Relaxed surfaces of ThLi2Ge2 (P4/nmm)

Miller indices refer to the conventional cell with roughly a = 4.2 Å, c = 10.5 Å. A slab's termination, or an adsorbate's site, needn't be the most stable one. Unless it was free, the lattice is the bulk crystal's, which may come from another functional.

A (112) slab with N added as an adsorbate (12 Ge, 12 Li, 1 N and 6 Th atoms), relaxed in RPBE with the first 18 atoms held:
31
Lattice="5.9718 0 0 0 12.4123 0 0 0 22.1721" pbc="T T F"
Li 0 1.795 6.064
Li 0 5.003 6.344
Ge 0 11.83 6.842
Li 1.35 9.539 7.143
Li 4.622 9.539 7.143
Th 2.986 0.409 7.289
Ge 1.714 3.3 7.296
Ge 4.258 3.3 7.296
Th 2.986 6.201 7.636
Ge 0 7.228 7.631
Ge 2.986 10.282 9.142
Li 2.986 3.643 9.403
Ge 1.276 1.896 9.836
Ge 4.696 1.896 9.836
Th 0 4.833 9.834
Li 1.404 8.102 9.836
Li 4.568 8.102 9.836
Th 0 11.372 9.838
Ge 3.001 5.901 10.531
Li 3.094 0.099 10.585
N 4.417 11.544 11.897
Ge 0.078 8.677 12.031
Th 3.098 9.862 12.058
Ge 4.871 0.958 12.396
Th 2.981 3.355 12.351
Ge 1.496 0.615 12.465
Li 1.407 6.491 12.547
Li 4.632 6.539 12.539
Ge 0.014 4.205 12.837
Li 5.938 10.998 13.108
Li 0.219 2.144 14.245

A (112) slab (12 Ge, 12 Li and 6 Th atoms), relaxed in RPBE with the first 18 atoms held:
30
Lattice="5.9718 0 0 0 12.4123 0 0 0 22.1721" pbc="T T F"
Li 0 1.795 6.064
Li 0 5.003 6.344
Ge 0 11.83 6.842
Li 1.35 9.539 7.143
Li 4.622 9.539 7.143
Th 2.986 0.409 7.289
Ge 1.714 3.3 7.296
Ge 4.258 3.3 7.296
Th 2.986 6.201 7.636
Ge 0 7.228 7.631
Ge 2.986 10.282 9.142
Li 2.986 3.643 9.403
Ge 1.276 1.896 9.836
Ge 4.696 1.896 9.836
Th 0 4.833 9.834
Li 1.404 8.102 9.836
Li 4.568 8.102 9.836
Th 0 11.372 9.838
Li 2.988 0.152 10.275
Ge 2.986 5.923 10.532
Ge 5.971 8.973 12.041
Th 2.984 10.003 12.037
Ge 1.711 0.489 12.382
Ge 4.257 0.49 12.383
Th 2.981 3.385 12.381
Li 1.348 6.665 12.527
Li 4.623 6.661 12.52
Ge 0 4.364 12.825
Li 5.969 11.196 13.333
Li 5.969 1.992 13.627
